Relaxed point defects in CuLi3Ga2Al2Ge8N16 (P1)

Each is one defect in a periodic cell, named by the atoms that it adds and removes. Nearby atoms may have rearranged, and its site needn't be the most stable one. Unless it was free, the lattice is the bulk crystal's, which may come from another functional.

Al in place of one N atom (Al5Cu2Ga4Ge16Li6N31, charge -4, atomic moments summing to 1.2 μB), loosely relaxed in r2SCAN:
64
Lattice="6.3116 -7.4396 0.0003 -6.3236 0.4203 -7.4243 6.3237 0.4209 -7.4244" pbc="T T T"
Al 1.504 -0.547 -13.711
N 1.684 -2.25 -12.938
Ge 6.244 -5.644 -12.407
N 7.737 -6.735 -12.292
N 4.727 -6.716 -12.243
Ge 3.193 -2.422 -11.863
N 6.235 -4.465 -10.986
N 3.227 -4.079 -11.026
N 3.115 -1.059 -10.619
Ge 1.579 -0.072 -10.601
Ga -1.593 -0.136 -10.508
N 0.084 -1.146 -10.33
Ga 7.968 -4.429 -10.054
Ga 1.607 -4.364 -10.002
Ge 4.727 -4.437 -9.917
N 4.609 -6.164 -9.191
N 7.981 -6.233 -9.24
N 1.635 -6.078 -9.219
Ge 5.813 -1.669 -8.939
Li 3.181 -1.992 -8.771
Ge 0.048 -2.055 -8.722
N 1.556 -3.103 -8.555
N -1.307 -3.291 -8.522
N 8.236 -3.306 -8.51
N 4.758 -3.24 -8.52
Li -2.79 -2.154 -8.452
Ge 3.085 -6.393 -8.135
Ge 9.456 -6.372 -8.076
Cu 6.323 -6.343 -8.021
N -0.032 -0.854 -7.289
N -3.216 -0.614 -7.256
N 3.11 -0.598 -7.253
N 6.185 -0.915 -7.132
Al -1.557 -4.059 -6.855
Ge 1.592 -3.983 -6.9
Ge 7.955 -3.972 -6.862
N 3.129 -5.033 -6.835
Al 4.693 -3.97 -6.848
N 9.506 -5.059 -6.733
N 6.319 -4.896 -6.588
N 0.017 -5.005 -6.515
Ge -1.602 -0.906 -6.271
Ge 4.621 -0.985 -6.174
Al 1.546 -0.897 -6.25
N 1.659 -2.643 -5.652
N -1.675 -2.658 -5.592
N 4.501 -2.706 -5.492
Li 3.108 -6.064 -5.118
N 4.771 -7.04 -4.986
Li 9.445 -5.991 -4.975
Ge 6.281 -5.944 -5.04
N 7.78 -7.013 -4.941
Li 0.078 -3.032 -4.459
Li 6.26 -2.906 -4.462
Ge 2.999 -2.993 -4.295
N 3.321 -4.767 -3.688
N 6.3 -4.731 -3.6
Ge 0.968 -0.316 -3.179
Ga -1.461 -0.502 -3.109
N 3.461 -1.873 -2.854
Ge 4.763 -4.876 -2.544
Al 1.685 -2.368 -2.35
N 4.604 -6.527 -1.726
Cu 6.327 -6.879 -0.572

Al in place of one N atom (Al5Cu2Ga4Ge16Li6N31, charge +3, atomic moments summing to 0.7 μB), loosely relaxed in r2SCAN:
64
Lattice="6.3116 -7.4396 0.0003 -6.3236 0.4203 -7.4243 6.3237 0.4209 -7.4244" pbc="T T T"
Al 1.569 -0.448 -13.587
N 1.881 -2.273 -13.108
Ge 6.232 -5.615 -12.44
N -1.512 0.671 -12.263
N 7.78 -6.686 -12.205
Ge 3.24 -2.517 -11.805
N 6.313 -4.386 -10.992
N 3.259 -4.16 -10.981
N 3.175 -1.135 -10.564
Ga -1.54 -0.129 -10.551
Ge 1.597 -0.124 -10.555
N 0.067 -1.188 -10.295
Ga 7.917 -4.525 -9.969
Ga 1.651 -4.467 -9.926
Ge 4.794 -4.469 -9.925
N 1.687 -6.272 -9.152
N 8.072 -6.271 -9.208
N 4.686 -6.195 -9.19
Ge 0.044 -2.066 -8.668
Li 3.243 -2.067 -8.725
N 1.555 -3.115 -8.566
Ge 6.409 -2.059 -8.645
N 4.963 -3.216 -8.542
N -1.504 -3.2 -8.434
N 7.975 -3.173 -8.401
Ge 3.214 -6.451 -8.092
Ge 9.52 -6.418 -8.058
Cu 6.4 -6.39 -8.027
Cu 0.08 -6.177 -7.746
Al -3.036 -2.609 -7.263
N 0.058 -0.87 -7.227
N 6.359 -0.824 -7.222
N -3.075 -0.691 -7.163
N 3.211 -0.618 -7.229
Ge 1.592 -4.049 -6.937
Al 4.734 -4.028 -6.879
N 3.186 -5.067 -6.846
N 9.521 -4.966 -6.841
Al -1.276 -4.32 -6.77
Ge 7.803 -4.2 -6.784
N 6.258 -5.084 -6.481
Al 1.644 -0.965 -6.231
Ge 4.758 -0.965 -6.23
Ge -1.426 -0.874 -6.149
N -1.702 -2.741 -5.707
N 1.693 -2.738 -5.57
N 4.698 -2.703 -5.57
Li 3.152 -5.984 -4.986
Li 9.501 -6.049 -4.996
Ge 6.333 -6.033 -4.879
N 7.797 -7.152 -4.808
N 4.834 -7.108 -4.772
Ge 3.195 -2.905 -4.521
Li 0.07 -2.96 -4.4
Li 6.355 -2.957 -4.425
N 6.327 -4.787 -3.502
N 3.252 -4.483 -3.478
N 3.146 -1.543 -3.22
Ge 1.607 -0.524 -3.13
Ga -1.513 -0.537 -3.037
N 0.096 -1.606 -2.849
Ge 4.794 -4.896 -2.479
Li 3.171 -2.997 -2.114
N 4.754 -6.574 -1.651

Al in place of one N atom (Al5Cu2Ga4Ge16Li6N31, charge +1, atomic moments summing to 0.5 μB), loosely relaxed in r2SCAN:
64
Lattice="6.3116 -7.4396 0.0003 -6.3236 0.4203 -7.4243 6.3237 0.4209 -7.4244" pbc="T T T"
Al 1.634 -0.494 -13.7
N 1.745 -2.248 -13.019
Ge 6.36 -5.611 -12.503
N 4.864 -6.687 -12.329
N 7.843 -6.709 -12.283
Ge 3.193 -2.491 -11.959
N 6.367 -4.256 -11.115
N 3.304 -4.097 -11.029
N 3.222 -1.119 -10.632
Ga -1.494 -0.122 -10.608
Ge 1.63 -0.11 -10.622
N 0.116 -1.175 -10.382
Li 4.723 -2.229 -10.293
Ga 1.652 -4.459 -9.991
Ge 4.822 -4.527 -9.986
Ga 8.02 -4.475 -10.015
N 1.723 -6.263 -9.285
N 8.041 -6.257 -9.27
N 4.713 -6.185 -9.243
Ge 0.069 -2.075 -8.759
Ge 6.442 -2.085 -8.68
Li 3.119 -2.045 -8.667
N -1.418 -3.169 -8.566
N 1.538 -3.175 -8.598
N 4.901 -3.171 -8.643
N 7.904 -3.178 -8.571
Ge 3.189 -6.407 -8.139
Ge 9.511 -6.396 -8.123
Cu 6.397 -6.328 -8.029
N 0.016 -0.826 -7.354
N -3.108 -0.623 -7.262
N 3.162 -0.6 -7.259
N 6.328 -0.956 -7.224
N 3.161 -5.006 -6.938
N 9.512 -4.992 -6.877
Al -1.518 -4.031 -6.923
Al 4.693 -3.964 -6.903
Ge 7.943 -3.997 -6.907
Ge 1.574 -3.913 -6.846
N -0.003 -5.089 -6.652
N 6.334 -4.902 -6.577
Ge -1.52 -0.911 -6.316
Al 1.555 -0.875 -6.28
Ge 4.703 -0.961 -6.244
N 4.424 -2.666 -5.565
N -1.472 -2.682 -5.507
Li 9.538 -5.982 -5.076
Li 3.193 -5.945 -5.112
N 4.886 -7.058 -4.975
Ge 6.364 -5.934 -5.024
N 7.849 -7.051 -4.875
Al 0.438 -2.897 -4.646
Li 6.277 -2.955 -4.495
Ge 2.962 -2.925 -4.313
N 6.346 -4.779 -3.576
N 3.329 -4.618 -3.552
Ge 1.68 -0.502 -3.227
Ga -1.537 -0.344 -3.235
N 3.217 -1.514 -3.053
N 0.076 -1.637 -2.999
Ge 4.825 -4.851 -2.514
N 4.707 -6.586 -1.77
Li 3.243 -2.476 -1.317
Cu 6.426 -6.92 -0.636

Al in place of one N atom (Al5Cu2Ga4Ge16Li6N31, charge -1, atomic moments summing to 0.5 μB), loosely relaxed in r2SCAN:
64
Lattice="6.3116 -7.4396 0.0003 -6.3236 0.4203 -7.4243 6.3237 0.4209 -7.4244" pbc="T T T"
Al 1.591 -0.539 -13.646
N 1.683 -2.253 -12.879
Ge 6.311 -5.615 -12.419
N 4.807 -6.664 -12.315
N 7.786 -6.708 -12.256
Ge 3.18 -2.418 -11.8
N 6.275 -4.408 -10.966
N 3.232 -4.074 -10.961
Ge 1.526 -0.062 -10.562
Ga -1.531 -0.034 -10.56
N 3.032 -1.073 -10.529
N 0.026 -1.132 -10.29
Ga 1.593 -4.408 -9.954
Ge 4.739 -4.413 -9.879
Ga 7.891 -4.413 -9.882
N 1.709 -6.162 -9.195
N 7.975 -6.226 -9.201
N 4.645 -6.142 -9.173
Ge -0.004 -2.034 -8.678
Li 3.208 -2.035 -8.737
N -1.487 -3.141 -8.571
Ge 6.331 -2.122 -8.616
N 1.499 -3.115 -8.522
N 4.806 -3.26 -8.431
N 7.86 -3.222 -8.376
Ge 3.158 -6.383 -8.069
Ge 9.449 -6.39 -8.068
Cu 6.325 -6.362 -7.959
N -0.011 -0.874 -7.214
N 6.311 -0.893 -7.166
N -3.175 -0.603 -7.241
N 3.165 -0.615 -7.247
Al -1.64 -3.989 -6.931
Ge 1.63 -3.957 -6.881
N 3.133 -5.02 -6.786
N 9.489 -5.033 -6.789
Al 4.733 -4.031 -6.78
Ge 7.921 -4.019 -6.743
N 6.33 -4.971 -6.482
N 0.001 -4.904 -6.506
Ge -1.61 -0.888 -6.24
Al 1.593 -0.878 -6.223
Ge 4.716 -0.948 -6.228
N -1.733 -2.652 -5.599
N 4.619 -2.664 -5.502
N 1.68 -2.644 -5.522
Li -0.045 -3.535 -5.071
N 4.741 -6.977 -4.956
Li 3.09 -5.942 -5.004
Li 9.517 -5.934 -5.001
N 7.876 -7.001 -4.883
Ge 6.322 -6.004 -4.947
Li 6.309 -2.926 -4.401
Ge 3.157 -2.835 -4.372
N 6.272 -4.781 -3.531
N 3.166 -4.5 -3.544
Al -0.015 -1.99 -3.385
N 3.24 -1.483 -3.112
Ge 1.646 -0.452 -3.149
Ga -1.664 -0.418 -3.147
Ge 4.714 -4.812 -2.522
N 4.59 -6.499 -1.746
Li 3.127 -2.448 -1.309
Cu 6.32 -6.878 -0.638

Al in place of one N atom (Al5Cu2Ga4Ge16Li6N31, charge -3, atomic moments summing to 0.6 μB), loosely relaxed in r2SCAN:
64
Lattice="6.3116 -7.4396 0.0003 -6.3236 0.4203 -7.4243 6.3237 0.4209 -7.4244" pbc="T T T"
Al 1.504 -0.544 -13.725
N 1.683 -2.248 -12.955
Ge 6.251 -5.647 -12.407
N 1.427 0.695 -12.294
N 4.73 -6.716 -12.244
Ge 3.181 -2.426 -11.869
N 6.238 -4.471 -10.983
N 3.21 -4.08 -11.03
N 3.116 -1.07 -10.618
Ge 1.571 -0.093 -10.605
Ga -1.608 -0.144 -10.52
N 0.064 -1.151 -10.319
Ga 7.929 -4.478 -10.008
Ga 1.588 -4.344 -9.994
Ge 4.714 -4.452 -9.935
N 7.976 -6.265 -9.232
N 4.594 -6.177 -9.2
N 1.622 -6.051 -9.199
Ge 5.828 -1.687 -8.934
Li 3.183 -1.999 -8.769
Ge 0.047 -2.055 -8.706
N -1.315 -3.283 -8.519
N 4.766 -3.252 -8.543
N 8.246 -3.313 -8.526
N 1.558 -3.092 -8.531
Li -2.8 -2.158 -8.466
Ge 3.079 -6.383 -8.13
Ge 9.447 -6.376 -8.068
Cu 6.307 -6.371 -8.018
N -0.027 -0.873 -7.26
N -3.216 -0.612 -7.274
N 6.188 -0.873 -7.162
N 3.116 -0.605 -7.248
Ge 1.605 -3.984 -6.885
Al 4.724 -3.993 -6.882
Ge 7.962 -3.976 -6.871
N 3.142 -5.032 -6.829
Al -1.558 -4.05 -6.848
N 9.507 -5.059 -6.735
N 6.338 -4.917 -6.601
N 0.023 -4.983 -6.498
Ge -1.613 -0.897 -6.265
Ge 4.642 -0.96 -6.193
Al 1.558 -0.907 -6.226
N 1.701 -2.661 -5.587
N -1.675 -2.647 -5.578
N 4.585 -2.703 -5.546
Li 3.098 -6.051 -5.1
N 4.764 -7.035 -4.97
Li 9.44 -5.993 -4.975
Ge 6.282 -5.947 -5.042
N 7.776 -7.023 -4.917
Li 0.069 -3.06 -4.478
Li 6.289 -2.912 -4.461
Ge 3.134 -2.973 -4.387
N 3.246 -4.702 -3.674
N 6.271 -4.74 -3.596
Ga -1.478 -0.473 -3.094
Ge 0.989 -0.293 -3.145
N 3.437 -1.907 -2.913
Ge 4.73 -4.852 -2.543
Al 1.671 -2.353 -2.343
N 4.582 -6.508 -1.732
Cu 6.31 -6.841 -0.565

Al in place of one Li atom (Al5Cu2Ga4Ge16Li5N32, charge +2), relaxed in r2SCAN:
64
Lattice="6.3116 -7.4396 0.0003 -6.3236 0.4203 -7.4243 6.3237 0.4209 -7.4244" pbc="T T T"
Al 1.583 -0.488 -13.683
N 1.587 -2.275 -12.871
Ge 6.314 -5.558 -12.401
N 4.825 -6.668 -12.311
N 7.774 -6.714 -12.259
Ge 3.186 -2.47 -11.814
N 6.279 -4.366 -10.97
N 3.199 -4.126 -10.993
Ge 1.602 -0.072 -10.59
Ga -1.603 -0.049 -10.578
N 3.129 -1.115 -10.545
N 0.04 -1.238 -10.4
Ga 1.607 -4.461 -9.928
Ga 7.896 -4.458 -9.942
Ge 4.737 -4.437 -9.94
N 7.987 -6.262 -9.214
N 1.653 -6.243 -9.229
N 4.631 -6.16 -9.196
Ge -0.004 -2.092 -8.684
Li 3.166 -2.054 -8.736
Ge 6.32 -2.074 -8.708
N -1.492 -3.181 -8.563
N 4.837 -3.18 -8.556
N 1.496 -3.158 -8.516
N 7.825 -3.153 -8.508
Ge 3.134 -6.397 -8.094
Ge 9.484 -6.402 -8.099
Cu -0.002 -6.391 -7.977
Cu 6.317 -6.396 -7.993
N -0.012 -0.897 -7.258
N 6.315 -0.904 -7.244
N -3.17 -0.608 -7.241
N 3.177 -0.613 -7.24
Al -1.593 -3.994 -6.87
Al 4.726 -4.009 -6.894
Ge 7.907 -4.007 -6.874
N 3.144 -4.999 -6.847
N 9.467 -5.004 -6.846
Ge 1.583 -3.984 -6.844
N 0.002 -4.96 -6.534
N 6.322 -4.954 -6.526
Ge -1.603 -0.923 -6.259
Ge 4.741 -0.893 -6.261
Al 1.59 -0.928 -6.25
N -1.735 -2.652 -5.56
N 1.724 -2.66 -5.534
N 4.731 -2.671 -5.464
Li 3.14 -5.994 -5.045
Ge 6.315 -6.019 -5.007
Li 9.468 -5.994 -5.038
N 4.818 -7.087 -4.89
N 7.782 -7.125 -4.828
Li -0.007 -2.942 -4.456
Ge 3.143 -2.891 -4.39
Al 6.315 -2.945 -4.434
N 6.271 -4.677 -3.607
N 3.193 -4.55 -3.572
Ga -1.561 -0.506 -3.157
Ge 1.562 -0.521 -3.153
N 3.126 -1.535 -3.122
N 0.037 -1.581 -2.895
Ge 4.699 -4.857 -2.503
N 4.646 -6.571 -1.793
Li 3.16 -2.467 -1.309

Al in place of one Cu atom (Al5CuGa4Ge16Li6N32, charge +2), relaxed in r2SCAN:
64
Lattice="6.3116 -7.4396 0.0003 -6.3236 0.4203 -7.4243 6.3237 0.4209 -7.4244" pbc="T T T"
Al 1.571 -0.537 -13.67
N 1.666 -2.288 -12.942
Ge 6.31 -5.588 -12.415
N 4.813 -6.682 -12.32
N 7.784 -6.721 -12.255
Ge 3.169 -2.485 -11.851
N 6.282 -4.399 -10.973
N 3.209 -4.14 -10.994
N 3.122 -1.128 -10.558
Ga -1.594 -0.096 -10.609
Ge 1.575 -0.115 -10.603
N 0.029 -1.12 -10.289
Ga 1.577 -4.451 -9.959
Ge 4.735 -4.415 -9.959
Ga 7.917 -4.431 -9.97
N 1.697 -6.244 -9.251
N 7.901 -6.27 -9.147
N 4.719 -6.172 -9.13
Ge 0 -2.09 -8.718
Li 3.167 -2.063 -8.741
Ge 6.324 -2.067 -8.706
N -1.48 -3.184 -8.567
N 4.85 -3.194 -8.563
N 1.492 -3.156 -8.51
N 7.813 -3.169 -8.52
Al 6.31 -6.45 -8.118
Ge 3.113 -6.409 -8.079
Ge 9.501 -6.405 -8.079
Cu 0.002 -6.403 -8.009
N -0.02 -0.754 -7.306
N 6.31 -0.899 -7.248
N -3.169 -0.62 -7.246
N 3.162 -0.615 -7.248
N 3.144 -5.01 -6.854
Al -1.581 -4.007 -6.88
Al 4.717 -3.993 -6.881
Ge 7.925 -3.985 -6.863
N 9.473 -5.009 -6.846
Ge 1.574 -3.999 -6.846
N 6.331 -5.132 -6.687
N 0.002 -4.99 -6.547
Ge 4.734 -0.951 -6.254
Al 1.606 -0.961 -6.233
Ge -1.626 -0.944 -6.235
N -1.68 -2.665 -5.559
N 1.672 -2.681 -5.53
N 4.644 -2.687 -5.545
Li 3.135 -6.001 -5.044
Ge 6.31 -6.026 -4.978
Li 9.468 -6.006 -5.043
N 4.806 -7.097 -4.899
N 7.781 -7.143 -4.845
Li -0.005 -2.957 -4.432
Ge 3.162 -2.9 -4.43
Li 6.311 -2.926 -4.416
N 6.278 -4.791 -3.59
N 3.193 -4.556 -3.578
Ga -1.573 -0.512 -3.161
Ge 1.568 -0.529 -3.166
N 3.122 -1.549 -3.135
N 0.034 -1.575 -2.895
Ge 4.732 -4.856 -2.539
N 4.6 -6.573 -1.808
Li 3.161 -2.484 -1.322

Ge in place of one N atom (Al4Cu2Ga4Ge17Li6N31, charge +1), relaxed in r2SCAN:
64
Lattice="6.3116 -7.4396 0.0003 -6.3236 0.4203 -7.4243 6.3237 0.4209 -7.4244" pbc="T T T"
Al 1.601 -0.521 -13.628
N 1.68 -2.253 -12.934
Ge 6.329 -5.723 -12.281
N 1.527 0.649 -12.171
N -1.529 0.686 -12.216
Ge 3.169 -2.469 -11.84
N 6.288 -4.358 -10.985
N 3.225 -4.13 -11.028
N 3.157 -1.148 -10.529
Ga -1.574 -0.137 -10.515
Ge 1.591 -0.147 -10.521
N 0.046 -1.163 -10.299
Ga 7.91 -4.463 -9.952
Ga 1.613 -4.376 -9.977
Ge 4.738 -4.443 -9.958
N 1.729 -6.186 -9.252
N 7.988 -6.25 -9.212
N 4.643 -6.155 -9.209
N -1.568 -3.047 -8.676
Ge 0.012 -2.058 -8.696
Ge 6.327 -2.094 -8.7
Li 3.234 -1.987 -8.737
N 4.846 -3.176 -8.579
N 1.586 -3.03 -8.599
N 7.823 -3.15 -8.52
Ge 3.19 -6.36 -8.083
Ge 9.443 -6.364 -8.079
Cu 6.32 -6.387 -8.004
N -0.01 -0.879 -7.247
N 6.317 -0.909 -7.213
N -3.177 -0.571 -7.241
N 3.19 -0.565 -7.229
Al -1.894 -3.782 -7.003
Ge -0.091 -5.225 -6.917
N 3.255 -4.97 -6.861
N 9.357 -4.967 -6.857
Al 4.777 -3.964 -6.877
Ge 1.75 -3.883 -6.933
Ge 7.825 -3.965 -6.84
N 6.303 -4.977 -6.545
Ge -1.592 -0.878 -6.269
Al 1.589 -0.9 -6.265
Ge 4.72 -0.935 -6.2
N -1.702 -2.615 -5.563
N 4.64 -2.664 -5.537
N 1.695 -2.628 -5.535
Li 3.119 -5.972 -5.063
Li 9.504 -5.976 -5.064
Ge 6.31 -5.964 -4.977
N 7.785 -7.09 -4.862
N 4.812 -7.049 -4.917
Li -0.004 -2.916 -4.456
Ge 3.161 -2.884 -4.427
Li 6.318 -2.92 -4.417
N 3.176 -4.543 -3.603
N 6.284 -4.774 -3.544
Ga -1.639 -0.458 -3.221
Ge 1.634 -0.463 -3.211
N 3.105 -1.556 -3.119
N 0.036 -1.406 -2.785
Ge 4.707 -4.794 -2.565
N 4.567 -6.527 -1.828
Li 3.095 -2.39 -1.343
Cu 6.3 -7.225 -1.107

Ge in place of one N atom (Al4Cu2Ga4Ge17Li6N31, charge +3), loosely relaxed in r2SCAN:
64
Lattice="6.3116 -7.4396 0.0003 -6.3236 0.4203 -7.4243 6.3237 0.4209 -7.4244" pbc="T T T"
Al 1.624 -0.507 -13.687
N 1.682 -2.257 -13.008
Ge 6.349 -5.64 -12.5
N 4.842 -6.682 -12.305
N 7.834 -6.714 -12.273
Ge 3.109 -2.502 -11.929
N 6.389 -4.245 -11.137
N 3.277 -4.121 -11.026
Li 4.983 -2.316 -10.702
N 3.219 -1.142 -10.618
Ga -1.468 -0.088 -10.572
Ge 1.636 -0.12 -10.612
N 0.113 -1.171 -10.349
Ge 4.786 -4.5 -9.969
Ga 8.014 -4.479 -9.976
Ga 1.652 -4.444 -9.978
N 8.032 -6.262 -9.26
N 1.742 -6.235 -9.254
N 4.75 -6.157 -9.194
N 4.892 -3.153 -8.663
Ge 0.046 -2.082 -8.742
Ge 6.418 -2.077 -8.679
Li 3.176 -2.045 -8.745
N -1.427 -3.181 -8.552
N 7.883 -3.172 -8.562
N 1.536 -3.158 -8.548
Ge 3.205 -6.407 -8.111
Ge 9.531 -6.357 -8.15
Cu 6.429 -6.386 -7.976
N -0.003 -0.901 -7.287
N 3.202 -0.576 -7.305
N 6.319 -0.957 -7.21
N -3.118 -0.613 -7.245
N 3.119 -4.99 -6.897
N 9.479 -4.999 -6.869
Ge 1.472 -4.072 -6.937
Al -1.566 -4.032 -6.901
Al 4.674 -3.954 -6.913
Ge 7.911 -3.998 -6.901
N -0.055 -5.184 -6.706
N 6.303 -4.923 -6.573
Al 1.578 -0.53 -6.456
Ge -1.56 -0.935 -6.264
Ge 4.702 -0.939 -6.238
N 4.42 -2.651 -5.574
N -1.586 -2.697 -5.506
Li 3.182 -5.964 -5.086
Li 9.533 -5.967 -5.058
N 4.866 -7.061 -4.953
Ge 6.329 -5.93 -5.001
N 7.827 -7.083 -4.858
Ge 0.711 -2.974 -4.732
Li 6.29 -2.942 -4.479
Ge 3.135 -2.89 -4.22
N 6.353 -4.763 -3.566
N 3.317 -4.607 -3.543
Ge 1.701 -0.466 -3.187
Ga -1.559 -0.371 -3.227
N 0.125 -1.574 -2.976
N 3.234 -1.48 -3.012
Ge 4.834 -4.842 -2.51
N 4.702 -6.569 -1.801
Li 3.228 -2.473 -1.273
Cu 6.371 -7.003 -0.726

Ge in place of one N atom (Al4Cu2Ga4Ge17Li6N31, charge +5), loosely relaxed in r2SCAN:
64
Lattice="6.3116 -7.4396 0.0003 -6.3236 0.4203 -7.4243 6.3237 0.4209 -7.4244" pbc="T T T"
Al 1.655 -0.508 -13.689
N 1.756 -2.254 -13.016
Ge 6.367 -5.65 -12.463
N 4.855 -6.68 -12.331
N 7.849 -6.714 -12.276
Ge 3.16 -2.491 -11.911
N 6.343 -4.275 -11.094
N 3.292 -4.098 -11.002
N 3.199 -1.116 -10.604
Ga -1.493 -0.119 -10.62
Ge 1.614 -0.113 -10.609
N 0.101 -1.181 -10.354
Li 4.656 -2.189 -10.185
Ga 1.649 -4.461 -10.014
Ge 4.789 -4.526 -9.958
Ga 7.992 -4.481 -9.968
N 1.734 -6.263 -9.264
N 8.035 -6.255 -9.263
N 4.752 -6.207 -9.227
Ge 0.043 -2.082 -8.745
N -1.438 -3.167 -8.579
N 4.907 -3.181 -8.623
N 7.913 -3.182 -8.558
Ge 6.452 -2.104 -8.646
Li 3.112 -2.036 -8.636
N 1.539 -3.171 -8.541
Ge 3.229 -6.468 -8.155
Ge 9.535 -6.348 -8.157
Cu 6.427 -6.41 -7.989
N 0.044 -0.933 -7.269
N -3.092 -0.651 -7.268
N 3.223 -0.563 -7.305
N 6.363 -0.9 -7.247
Ge 1.575 -4.214 -7.056
N 3.188 -5.054 -6.914
N 9.518 -5.006 -6.861
Al -1.558 -4.018 -6.939
Al 4.744 -4.004 -6.932
Ge 7.958 -4.006 -6.893
N 0.004 -5.074 -6.62
N 6.356 -4.943 -6.589
Al 1.61 -0.506 -6.444
Ge -1.529 -0.892 -6.292
Ge 4.746 -0.906 -6.285
N 4.498 -2.652 -5.642
N -1.497 -2.686 -5.495
Li 3.181 -5.987 -5.098
N 4.871 -7.044 -4.968
Li 9.544 -5.959 -5.048
Ge 6.339 -5.916 -5.009
N 7.817 -7.069 -4.849
Ge 0.257 -2.939 -4.573
Li 6.356 -2.933 -4.488
Ge 3.256 -2.909 -4.342
N 6.34 -4.743 -3.58
N 3.25 -4.578 -3.611
Ge 1.636 -0.48 -3.211
Ga -1.596 -0.325 -3.247
N 3.155 -1.531 -3.143
N 0.057 -1.638 -2.979
Ge 4.808 -4.808 -2.548
N 4.699 -6.527 -1.818
Li 3.223 -2.481 -1.323
Cu 6.357 -6.905 -0.703

Ge in place of one N atom (Al4Cu2Ga4Ge17Li6N31, charge -1), loosely relaxed in r2SCAN:
64
Lattice="6.3116 -7.4396 0.0003 -6.3236 0.4203 -7.4243 6.3237 0.4209 -7.4244" pbc="T T T"
Al 1.615 -0.558 -13.639
N 1.691 -2.274 -12.879
Ge 6.329 -5.638 -12.424
N 4.821 -6.688 -12.316
N 7.809 -6.731 -12.259
Ge 3.205 -2.443 -11.817
N 6.296 -4.513 -10.954
N 3.253 -4.094 -10.966
Ga -1.517 -0.06 -10.564
Ge 1.55 -0.081 -10.565
N 3.07 -1.092 -10.541
N 0.048 -1.151 -10.293
Ga 1.613 -4.422 -9.96
Ge 4.769 -4.445 -9.896
Ga 7.901 -4.437 -9.9
N 1.724 -6.18 -9.198
N 4.657 -6.17 -9.175
N 8.004 -6.248 -9.201
Ge 0.017 -2.055 -8.681
Li 3.22 -2.059 -8.742
N -1.468 -3.156 -8.573
Ge 6.336 -2.142 -8.562
N 1.515 -3.14 -8.532
N 4.831 -3.279 -8.447
N 7.866 -3.228 -8.397
Ge 3.177 -6.406 -8.072
Ge 9.469 -6.403 -8.065
Cu 6.347 -6.389 -7.966
N 3.19 -0.628 -7.253
N 0.006 -0.892 -7.218
N 6.33 -0.898 -7.15
N -3.158 -0.622 -7.245
Al -1.607 -4.007 -6.925
Ge 1.647 -3.985 -6.89
N 3.156 -5.043 -6.8
N 9.504 -5.041 -6.797
Al 4.75 -4.05 -6.788
Ge 7.94 -4.028 -6.755
N 6.351 -4.993 -6.497
N 0.024 -4.922 -6.502
Ge 4.729 -0.969 -6.221
Ge -1.592 -0.925 -6.243
Al 1.613 -0.916 -6.235
N -1.749 -2.677 -5.636
N 1.761 -2.672 -5.595
N 4.659 -2.688 -5.499
Li 3.113 -5.967 -5.017
Ge 6.337 -6.021 -4.959
Li 9.533 -5.954 -5.011
N 4.77 -7.015 -4.949
N 7.887 -7.036 -4.883
Li -0.002 -3.428 -4.933
Ge 3.168 -2.864 -4.397
Li 6.332 -2.946 -4.399
N 6.291 -4.804 -3.538
N 3.184 -4.519 -3.549
Ge -0.004 -1.914 -3.274
Ge 1.685 -0.439 -3.164
N 3.234 -1.508 -3.124
Ga -1.681 -0.384 -3.141
Ge 4.733 -4.819 -2.525
N 4.614 -6.498 -1.735
Li 3.147 -2.468 -1.315
Cu 6.344 -6.86 -0.596

Ge in place of one N atom (Al4Cu2Ga4Ge17Li6N31, charge -3), loosely relaxed in r2SCAN:
64
Lattice="6.3116 -7.4396 0.0003 -6.3236 0.4203 -7.4243 6.3237 0.4209 -7.4244" pbc="T T T"
Al 1.587 -0.569 -13.631
N 1.678 -2.272 -12.851
Ge 6.308 -5.64 -12.439
N 4.803 -6.691 -12.327
N 7.795 -6.729 -12.272
Ge 3.208 -2.424 -11.809
N 6.274 -4.539 -10.963
N 3.297 -4.084 -10.976
Ga -1.513 -0.038 -10.562
Ge 1.563 -0.023 -10.556
N 3.073 -1.065 -10.535
N 0.067 -1.118 -10.308
Ga 8.009 -4.241 -10.066
Ga 1.677 -4.424 -9.986
Ge 4.795 -4.445 -9.876
N 1.727 -6.175 -9.2
N 8.022 -6.15 -9.236
N 4.672 -6.158 -9.145
Ge 0.033 -2.046 -8.711
Li 3.219 -2.037 -8.739
N -1.435 -3.169 -8.584
N 1.529 -3.138 -8.591
Ge 6.336 -2.152 -8.554
N 4.818 -3.274 -8.42
N 7.872 -3.22 -8.381
Ge 3.174 -6.415 -8.072
Ge 9.462 -6.37 -8.071
Cu 0.091 -6.522 -7.968
Cu 6.405 -6.333 -7.984
N -0.019 -0.844 -7.28
N 3.165 -0.603 -7.274
N -3.179 -0.629 -7.229
N 6.283 -0.963 -7.098
Al -1.61 -4.014 -6.935
Ge 1.621 -3.961 -6.927
N 3.12 -5.047 -6.813
N 9.487 -5.023 -6.781
Al 4.684 -4.013 -6.723
Ge 7.916 -4.017 -6.748
N 6.312 -4.963 -6.481
N 0.012 -4.932 -6.519
Ge -1.582 -0.935 -6.265
Al 1.587 -0.886 -6.285
Ge 4.649 -1.032 -6.172
N -1.762 -2.682 -5.656
N 1.669 -2.613 -5.738
N 4.481 -2.707 -5.409
Li 3.146 -6.032 -5.061
N 4.805 -7.053 -4.966
Ge 6.341 -6.019 -4.961
Li 9.54 -5.946 -5.015
N 7.894 -7.03 -4.905
Li 0.003 -3.426 -4.944
Li 6.259 -2.942 -4.395
Ge 2.841 -2.995 -4.189
N 3.435 -4.788 -3.593
N 6.388 -4.809 -3.543
Ge 0.005 -1.924 -3.276
Ge 1.715 -0.44 -3.171
N 3.26 -1.456 -3.071
Ga -1.652 -0.368 -3.104
Ge 4.851 -4.903 -2.501
N 4.696 -6.541 -1.614
Li 3.159 -2.466 -1.313
